Relaxed structures from a DFT study of the reaction O-H* + SiMe3Cl → O-SiMe3* + HCl (first ligand exchange) on hydroxylated α-Al2O3(0001), with 15.3 bridging OH per nm²

They can include metastable forms and reference structures, such as a clean host or a free molecule. Learned potentials proposed many of the starting structures, and made any amorphous part.

A slab (Al49C3H29O84Si), relaxed in r2SCAN+rVV10 with the first 35 atoms held:
166
Lattice="12.5758 0 0 -6.2879 10.891 0 0 0 25" pbc="T T F"
Al 0.001 0 6
Al 8.085 1.556 6
Al 3.594 3.112 6
Al -0.897 4.668 6
Al 7.187 6.224 6
Al 2.696 7.78 6
Al -1.796 9.335 6
O 11.002 0.59 6.137
O 1.299 1.069 6.137
O 3.871 1.453 6.137
O 6.511 2.146 6.137
O 9.383 2.625 6.137
O -0.621 3.009 6.137
O 2.019 3.702 6.137
O 4.892 4.181 6.137
O 7.464 4.565 6.137
O -2.472 5.258 6.137
O 0.401 5.737 6.137
O 2.972 6.121 6.137
O 5.612 6.814 6.137
O -4.091 7.293 6.137
O -1.519 7.677 6.137
O 1.121 8.369 6.137
O 3.994 8.848 6.137
O 6.565 9.233 6.137
O -3.37 9.925 6.137
O -0.498 10.404 6.137
O 2.074 10.789 6.137
Al 5.391 1.038 7.002
Al 0.899 2.594 7.002
Al 8.984 4.149 7.002
Al 4.492 5.705 7.002
Al 0.001 7.261 7.002
Al -4.491 8.817 7.002
Al 3.594 10.373 7.002
Al 2.696 0.518 7.278
Al 10.78 2.075 7.28
Al 6.289 3.631 7.279
Al 1.797 5.189 7.283
Al -2.694 6.742 7.28
Al 5.388 8.3 7.283
Al 0.9 9.854 7.281
O 4.278 0.062 8.278
O 6.789 0.561 8.276
O 9.599 0.936 8.275
O -0.214 1.623 8.28
O 2.298 2.114 8.273
O 5.105 2.488 8.275
O 7.867 3.18 8.282
O 10.381 3.671 8.276
O 0.615 4.046 8.279
O 3.374 4.737 8.284
O 5.888 5.227 8.277
O 8.697 5.6 8.278
O -1.109 6.286 8.284
O 1.404 6.781 8.287
O 4.202 7.152 8.29
O 6.968 7.846 8.278
O -3.09 8.337 8.274
O -0.278 8.71 8.278
O 2.476 9.402 8.283
O 4.992 9.896 8.276
O -4.773 10.269 8.276
Al 8.089 1.555 9.15
Al 3.591 3.111 9.14
Al 7.181 6.225 9.144
Al -1.789 9.328 9.146
Al 0.001 0 9.152
Al -0.897 4.662 9.15
Al 2.694 7.787 9.173
Al 5.392 1.032 9.605
Al 0.896 2.593 9.61
Al 8.978 4.153 9.609
Al 4.482 5.71 9.616
Al 0.01 7.254 9.617
Al -4.493 8.822 9.605
Al 3.594 10.376 9.614
O 8.303 7.187 10.45
O 8.36 0.134 10.453
O 11.188 0.489 10.463
O 1.117 0.965 10.465
O 3.869 1.66 10.454
O 6.692 2.037 10.463
O 9.193 2.529 10.467
O -0.622 3.238 10.462
O 2.201 3.578 10.462
O 4.706 4.07 10.455
O 7.454 4.796 10.468
O -2.286 5.145 10.458
O 0.233 5.636 10.494
O 2.965 6.333 10.513
O 5.791 6.707 10.471
O -1.514 7.899 10.458
O 1.308 8.237 10.486
O 3.808 8.74 10.457
O 6.568 9.467 10.453
O -3.179 9.806 10.461
O -0.674 10.295 10.463
Al 2.696 0.495 11.384
Al 10.779 2.081 11.387
Al 6.28 3.633 11.369
Al 1.813 5.173 11.432
Al -2.695 6.74 11.371
Al 5.396 8.335 11.39
Al 0.919 9.85 11.375
Al -0.015 0.035 11.73
Al 8.055 1.59 11.723
Al 3.566 3.077 11.693
Al -0.915 4.692 11.719
Al 7.174 6.266 11.707
Al -1.804 9.347 11.713
Al 2.704 7.774 11.77
O 5.119 2.659 12.548
O 6.943 0.445 12.613
H 4.837 0.585 12.64
O 9.598 1.125 12.566
O -0.419 1.559 12.625
O 2.445 1.97 12.605
H 0.334 2.173 12.641
O 7.639 3.127 12.618
O -2.042 3.57 12.608
H 8.394 3.739 12.643
O 0.627 4.225 12.574
O 3.172 4.577 12.594
H 3.989 5.083 12.647
O 5.985 5.171 12.619
O 8.695 5.764 12.562
O -1.334 6.219 12.592
H -0.611 6.866 12.624
O 4.268 7.465 12.634
O 6.79 7.787 12.599
O -2.942 8.223 12.594
H 7.54 8.404 12.632
O -0.266 8.873 12.581
O 2.295 9.348 12.563
O 5.128 9.821 12.577
H 3.061 9.945 12.599
O -4.763 10.425 12.559
O -2.207 10.865 12.623
O 1.666 6.682 12.82
H 4.681 6.642 12.905
H 7.365 0.156 13.427
H 2.836 1.689 13.436
H -1.664 3.278 13.44
H 6.372 4.873 13.447
H -2.574 7.944 13.436
H 5.372 9.454 13.429
H 9.778 1.338 13.48
H 5.292 2.853 13.469
H 0.803 4.396 13.499
H 8.867 6.029 13.465
H -0.149 9.212 13.47
H -4.598 10.652 13.473
Si 1.696 6.714 14.479
H -0.455 5.417 14.943
H 3.203 8.651 14.912
H 2.592 4.417 15.041
H 3.882 5.61 14.996
H -0.719 7.144 14.994
H 1.525 9.162 15.044
C 0.006 6.363 15.231
C 2.214 8.341 15.248
C 2.839 5.452 15.278
H 0.142 6.355 16.317
H 2.244 8.189 16.332
H 2.764 5.587 16.362

A slab (Al49C3H29O84Si), relaxed in r2SCAN+rVV10 with the first 35 atoms held:
166
Lattice="12.5758 0 0 -6.2879 10.891 0 0 0 25" pbc="T T F"
Al 0.001 0 6
Al 8.085 1.556 6
Al 3.594 3.112 6
Al -0.897 4.668 6
Al 7.187 6.224 6
Al 2.696 7.78 6
Al -1.796 9.335 6
O 11.002 0.59 6.137
O 1.299 1.069 6.137
O 3.871 1.453 6.137
O 6.511 2.146 6.137
O 9.383 2.625 6.137
O -0.621 3.009 6.137
O 2.019 3.702 6.137
O 4.892 4.181 6.137
O 7.464 4.565 6.137
O -2.472 5.258 6.137
O 0.401 5.737 6.137
O 2.972 6.121 6.137
O 5.612 6.814 6.137
O -4.091 7.293 6.137
O -1.519 7.677 6.137
O 1.121 8.369 6.137
O 3.994 8.848 6.137
O 6.565 9.233 6.137
O -3.37 9.925 6.137
O -0.498 10.404 6.137
O 2.074 10.788 6.137
Al 5.39 1.038 7.002
Al 0.899 2.594 7.002
Al 8.984 4.149 7.002
Al 4.492 5.705 7.002
Al 0.001 7.261 7.002
Al -4.49 8.817 7.002
Al 3.594 10.373 7.002
Al 2.695 0.519 7.279
Al 10.78 2.075 7.28
Al 6.289 3.631 7.28
Al 1.798 5.188 7.283
Al -2.694 6.742 7.281
Al 5.39 8.298 7.282
Al 0.899 9.854 7.28
O 4.276 0.065 8.277
O 6.79 0.56 8.276
O 9.598 0.933 8.278
O -0.215 1.622 8.278
O 2.298 2.115 8.276
O 5.106 2.489 8.278
O 7.869 3.177 8.28
O 10.381 3.672 8.276
O 0.617 4.048 8.28
O 3.376 4.736 8.285
O 5.89 5.225 8.274
O 8.7 5.601 8.278
O -1.111 6.287 8.283
O 1.401 6.784 8.285
O 4.202 7.153 8.289
O 6.971 7.845 8.277
O -3.091 8.338 8.275
O -0.28 8.711 8.28
O 2.475 9.401 8.283
O 4.992 9.894 8.277
O -4.774 10.269 8.277
Al 0.002 0.001 9.149
Al 3.594 3.111 9.149
Al -0.896 4.664 9.149
Al 7.185 6.221 9.147
Al -1.792 9.334 9.144
Al 8.087 1.555 9.15
Al 2.692 7.783 9.166
Al 5.391 1.038 9.608
Al 0.899 2.596 9.611
Al 8.982 4.151 9.609
Al 4.483 5.706 9.618
Al 0.001 7.259 9.615
Al -4.492 8.818 9.607
Al 3.591 10.372 9.611
O -0.628 3.235 10.45
O 8.362 0.12 10.464
O 11.187 0.479 10.465
O 1.113 0.966 10.465
O 3.872 1.672 10.461
O 6.697 2.033 10.467
O 9.198 2.521 10.465
O 2.212 3.584 10.463
O 4.711 4.075 10.464
O 7.465 4.788 10.463
O -2.285 5.148 10.466
O 0.225 5.643 10.488
O 2.95 6.338 10.5
O 5.804 6.699 10.452
O 8.299 7.188 10.461
O -1.524 7.898 10.457
O 1.304 8.246 10.49
O 3.8 8.741 10.46
O 6.565 9.459 10.456
O -3.187 9.815 10.461
O -0.681 10.3 10.456
Al 2.695 0.516 11.384
Al 10.783 2.077 11.381
Al 6.294 3.629 11.384
Al 1.808 5.168 11.418
Al -2.699 6.742 11.381
Al 5.394 8.302 11.368
Al 0.904 9.852 11.384
Al 12.553 0.02 11.722
Al 8.065 1.575 11.722
Al 3.583 3.119 11.714
Al -0.918 4.694 11.717
Al 7.163 6.246 11.718
Al -1.82 9.357 11.706
Al 2.674 7.781 11.758
O 0.63 4.203 12.517
O 4.258 7.318 12.503
O -0.279 8.88 12.544
O 6.942 0.439 12.61
H 4.825 0.597 12.645
O 9.609 1.105 12.566
O -0.419 1.546 12.622
O 2.453 1.996 12.613
H 0.339 2.154 12.629
O 5.123 2.648 12.564
O 7.667 3.098 12.627
O -2.036 3.562 12.611
H 8.422 3.71 12.647
O 3.182 4.63 12.625
O 6.045 5.111 12.615
H 3.923 5.258 12.644
O 8.706 5.769 12.565
O -1.319 6.217 12.628
H -0.597 6.867 12.614
O 6.769 7.77 12.618
O -2.945 8.227 12.6
H 7.525 8.382 12.642
O 2.282 9.321 12.634
O 5.138 9.781 12.6
H 3.044 9.927 12.649
O -4.768 10.435 12.563
O -2.216 10.873 12.623
O 1.628 6.683 12.819
H 7.337 0.156 13.438
H 2.858 1.7 13.431
H -1.638 3.267 13.434
H 0.829 4.326 13.443
H 6.463 4.815 13.428
H 4.485 7.43 13.423
H -2.564 7.953 13.437
H -0.159 9.165 13.449
H 5.514 9.477 13.429
H 9.776 1.36 13.472
H 5.283 2.914 13.469
H 8.87 6.032 13.47
H -4.603 10.687 13.471
Si 1.654 6.675 14.468
H 4.089 6.247 14.968
H -0.501 7.864 14.992
H 0.891 8.99 15.034
H 1.671 4.203 15.054
H 0.005 4.859 15.095
H 3.702 7.99 15.083
C 1.059 5.081 15.283
C 3.332 6.977 15.265
C 0.552 7.976 15.261
H 3.202 6.884 16.347
H 0.62 7.856 16.347
H 1.15 5.246 16.361

A slab (Al49C3H29O84Si), relaxed in r2SCAN+rVV10 with the first 35 atoms held:
166
Lattice="12.5758 0 0 -6.2879 10.891 0 0 0 25" pbc="T T F"
Al 0.001 0 6
Al 8.085 1.556 6
Al 3.594 3.112 6
Al -0.897 4.668 6
Al 7.187 6.224 6
Al 2.696 7.78 6
Al -1.796 9.335 6
O 11.002 0.59 6.137
O 1.299 1.069 6.137
O 3.871 1.453 6.137
O 6.511 2.146 6.137
O 9.383 2.625 6.137
O -0.621 3.009 6.137
O 2.019 3.702 6.137
O 4.892 4.181 6.137
O 7.464 4.565 6.137
O -2.472 5.258 6.137
O 0.401 5.737 6.137
O 2.972 6.121 6.137
O 5.612 6.814 6.137
O -4.091 7.293 6.137
O -1.519 7.677 6.137
O 1.121 8.369 6.137
O 3.994 8.848 6.137
O 6.565 9.233 6.137
O -3.37 9.925 6.137
O -0.498 10.404 6.137
O 2.074 10.788 6.137
Al 5.39 1.038 7.002
Al 0.899 2.594 7.002
Al 8.984 4.149 7.002
Al 4.492 5.705 7.002
Al 0.001 7.261 7.002
Al -4.49 8.817 7.002
Al 3.594 10.373 7.002
Al 2.695 0.519 7.283
Al 10.78 2.073 7.281
Al 6.289 3.63 7.28
Al 1.799 5.186 7.283
Al -2.694 6.743 7.278
Al 5.389 8.3 7.282
Al 0.899 9.855 7.279
O 4.276 0.068 8.28
O 6.788 0.56 8.277
O 9.599 0.933 8.278
O -0.216 1.623 8.28
O 2.297 2.122 8.292
O 5.108 2.493 8.283
O 7.87 3.175 8.278
O 10.383 3.67 8.277
O 0.62 4.043 8.286
O 3.376 4.727 8.288
O 5.885 5.222 8.28
O 8.698 5.6 8.272
O -1.115 6.289 8.277
O 1.4 6.779 8.278
O 4.203 7.151 8.281
O 6.97 7.845 8.276
O -3.091 8.34 8.274
O -0.284 8.712 8.275
O 2.479 9.402 8.275
O 4.992 9.895 8.277
O -4.775 10.269 8.278
Al -0.897 4.667 9.144
Al 7.185 6.221 9.141
Al -1.794 9.334 9.147
Al 0 0 9.156
Al 8.088 1.552 9.15
Al 3.601 3.109 9.164
Al 2.692 7.781 9.15
Al 5.39 1.039 9.613
Al 0.898 2.596 9.621
Al 8.979 4.147 9.605
Al 4.485 5.706 9.616
Al 0.001 7.263 9.607
Al -4.497 8.82 9.608
Al 3.592 10.37 9.612
O 7.464 4.789 10.45
O 1.313 8.257 10.449
O 8.361 0.121 10.461
O 11.184 0.475 10.469
O 1.108 0.962 10.463
O 3.87 1.683 10.461
O 6.696 2.038 10.466
O 9.196 2.52 10.466
O -0.625 3.23 10.468
O 2.202 3.608 10.523
O 4.684 4.083 10.498
O -2.295 5.146 10.461
O 0.2 5.627 10.457
O 2.965 6.31 10.48
O 5.8 6.705 10.456
O 8.309 7.188 10.451
O -1.515 7.9 10.461
O 3.806 8.734 10.455
O 6.562 9.456 10.46
O -3.182 9.812 10.46
O -0.679 10.3 10.465
Al 2.694 0.512 11.371
Al 10.777 2.064 11.388
Al 6.291 3.641 11.382
Al 1.76 5.191 11.401
Al -2.69 6.746 11.379
Al 5.391 8.295 11.405
Al 0.913 9.842 11.381
Al 12.55 0.005 11.736
Al 8.06 1.578 11.722
Al -0.948 4.681 11.707
Al 7.189 6.257 11.698
Al 2.709 7.785 11.718
Al -1.812 9.357 11.717
Al 3.574 3.137 11.757
O 1.527 6.671 12.535
O 6.946 0.436 12.617
H 4.824 0.598 12.636
O 9.598 1.101 12.569
O -0.426 1.535 12.632
O 2.435 1.97 12.571
O 5.127 2.649 12.564
O 7.649 3.103 12.629
O 10.517 3.55 12.609
O 0.578 4.232 12.601
O 6.034 5.144 12.55
O 8.714 5.765 12.558
O -1.32 6.211 12.62
H 4.476 6.424 12.633
H -0.573 6.834 12.61
O 4.231 7.362 12.606
O 6.789 7.767 12.607
O -2.937 8.224 12.603
H 7.53 8.394 12.63
O -0.274 8.877 12.569
O 2.278 9.303 12.616
O 5.117 9.771 12.587
O -4.763 10.421 12.555
O -2.217 10.874 12.624
H 0.333 2.142 12.651
H 8.402 3.718 12.663
H 3.043 9.902 12.655
O 3.159 4.576 12.855
H 7.37 0.142 13.427
H 2.775 1.657 13.41
H -1.652 3.265 13.43
H 6.348 4.902 13.422
H -2.543 7.938 13.43
H 5.368 9.412 13.441
H 9.769 1.356 13.475
H 5.404 2.772 13.47
H 0.619 4.614 13.478
H 8.859 6.041 13.463
H 1.721 6.559 13.463
H -0.121 9.174 13.466
H -4.586 10.619 13.473
Si 3.222 4.596 14.498
H 5.273 5.979 14.895
H 1.733 2.634 15.014
H 5.654 4.253 15.119
H 1.016 5.803 15.131
H 2.408 6.908 15.131
H 3.441 2.167 15.154
C 2.723 2.978 15.32
C 4.887 5.022 15.253
C 2.092 5.877 15.318
H 4.734 5.107 16.334
H 2.7 3.147 16.401
H 2.216 5.715 16.393
